Relaxed surfaces of ScTi9N10 (P-1)

Miller indices refer to the conventional cell with roughly a = 5.2 Å, b = 6.0 Å, c = 6.7 Å, alpha = 77.1°, beta = 75.0°, gamma = 73.2°. A slab's termination, or an adsorbate's site, needn't be the most stable one. Unless it was free, the lattice is the bulk crystal's, which may come from another functional.

A (110) slab (30 N, 3 Sc and 27 Ti atoms), relaxed in r2SCAN with the first 20 atoms held:
60
Lattice="6.7289 0 0 0.0002 6.73 0 0 0 25.5913" pbc="T T F"
N 2.023 0.633 11.72
Ti 4.047 1.327 11.73
N 6.019 2.016 11.717
Sc 1.348 2.691 11.718
N 3.406 3.366 11.718
Ti 5.378 4.055 11.706
N 0.673 4.748 11.715
Ti 2.707 5.39 11.723
N 4.713 6.056 11.718
Ti 6.718 6.722 11.713
Ti 6.052 1.993 13.845
Ti 3.367 3.364 13.845
N 5.387 4.037 13.805
Ti 0.682 4.734 13.846
N 2.696 5.381 13.838
Ti 4.701 6.065 13.835
N 0.003 6.728 13.845
Ti 2.034 0.662 13.856
N 4.039 1.346 13.853
N 1.347 2.69 13.886
N 1.964 0.661 7.432
Sc 4.037 1.343 7.412
N 6.113 2.033 7.438
N 3.352 3.416 7.433
N 0.679 4.708 7.441
N 4.725 6.001 7.435
Ti 1.33 2.703 7.589
Ti 5.399 4.058 7.612
Ti 2.683 5.362 7.615
Ti 0.022 6.718 7.617
N 1.346 2.69 9.544
N 0.005 0.004 9.595
Ti 2.048 0.661 9.61
N 4.036 1.345 9.571
Ti 6.025 1.997 9.613
Ti 3.395 3.364 9.608
N 5.391 4.041 9.586
Ti 0.662 4.725 9.61
N 2.695 5.375 9.593
Ti 4.708 6.07 9.622
Ti 4.026 1.341 15.945
Sc 5.387 4.037 15.946
Ti 0.021 0.001 15.953
N 2.023 0.673 15.971
N 6.061 1.982 15.981
Ti 1.352 2.672 15.961
N 3.333 3.362 15.981
N 0.711 4.711 15.979
Ti 2.69 5.403 15.951
N 4.711 6.09 15.979
Ti 2.023 0.672 17.96
Ti 6.074 2.001 17.971
Ti 3.352 3.355 17.972
Ti 0.691 4.722 17.97
Ti 4.702 6.068 17.969
N 0.002 0 18.133
N 4.041 1.342 18.127
N 1.353 2.691 18.144
N 2.695 5.381 18.132
N 5.386 4.038 18.162

A (103) slab (50 N, 5 Sc and 45 Ti atoms), relaxed in r2SCAN:
100
Lattice="6.0191 0 0 -3.0088 15.0448 0 0 0 23.4875" pbc="T T F"
Sc 1.504 1.51 7.419
N -0.038 3.058 7.446
N 3.045 3.058 7.438
N 0.005 6.036 7.449
N 3.002 6.036 7.442
N -0.006 12.025 7.434
N 3.013 12.024 7.449
N 0.037 15.005 7.449
N 0 9.024 7.451
N 3.006 9.03 7.457
N 2.974 15 7.452
Ti 4.51 1.512 7.62
Ti 4.511 4.54 7.617
Ti 1.503 4.557 7.617
Ti 1.503 7.526 7.594
Ti 4.513 7.525 7.618
Ti -1.514 10.525 7.615
Ti 1.515 10.52 7.616
Ti -1.515 13.511 7.614
Ti 1.515 13.528 7.619
Ti 0.003 0.031 9.628
Ti 3.003 0.022 9.613
N 1.507 1.516 9.589
N 4.508 1.514 9.616
Ti -0.003 3 9.604
Ti 3.008 3.002 9.61
N 1.503 4.519 9.606
N 4.512 4.508 9.611
Ti -0.023 6.015 9.618
Ti 3.025 6.023 9.607
N -1.501 7.52 9.623
N 1.499 7.518 9.569
Ti -0.013 9.026 9.61
Ti 3.023 9.019 9.622
N -1.529 10.509 9.627
N 1.529 10.502 9.627
Ti 3.01 12.029 9.619
N -1.531 13.57 9.624
N 1.53 13.57 9.609
Sc -0.002 12.035 9.655
N -0.001 0.002 11.744
N 3.009 0.002 11.744
Ti 1.486 1.494 11.745
Ti 4.524 1.499 11.705
N 0.004 3.002 11.726
N 3 2.998 11.69
Ti 1.491 4.506 11.717
Ti 4.524 4.512 11.719
N -0.027 5.993 11.741
N 3.037 5.988 11.738
Ti -1.505 7.525 11.744
Sc 1.504 7.525 11.744
N -0.028 9.062 11.75
N 3.036 9.057 11.747
Ti 1.523 13.555 11.742
Ti -1.515 10.538 11.768
Ti 1.517 10.544 11.771
N 3.005 12.048 11.762
N 0.009 12.052 11.798
Ti -1.515 13.55 11.783
Sc 3.011 3.014 13.832
N 1.479 1.48 13.879
N 4.54 1.479 13.864
Ti -0.001 3.021 13.869
N 1.48 4.548 13.86
N 4.538 4.541 13.861
Ti -0.015 6.031 13.866
Ti 3.022 6.024 13.878
N 1.51 7.532 13.919
N 4.51 7.53 13.865
Ti -0.017 9.027 13.881
Ti 3.031 9.034 13.869
N -1.503 10.542 13.877
N 1.506 10.53 13.882
Ti 0.001 12.048 13.878
Ti 3.012 12.05 13.884
N -1.499 13.536 13.871
N 1.502 13.533 13.899
Ti 0.006 15.027 13.875
Ti 3.006 15.019 13.86
Ti 1.494 1.522 15.868
Ti 4.524 1.539 15.873
Ti 1.493 4.53 15.871
Ti 4.523 4.525 15.872
Ti -1.504 7.525 15.869
Ti 1.506 7.523 15.894
Ti -1.503 10.51 15.871
Ti 1.505 10.493 15.871
Ti -1.502 13.537 15.867
N 0.034 0.05 16.036
N 2.972 0.044 16.038
N -0.004 3.025 16.039
N 0.003 6.02 16.03
N 3.009 6.025 16.036
N 0.007 9.014 16.045
N 3.004 9.013 16.039
N -0.036 11.992 16.049
N 3.047 11.991 16.042
N 3.014 3.025 16.054
Sc 1.505 13.54 16.068
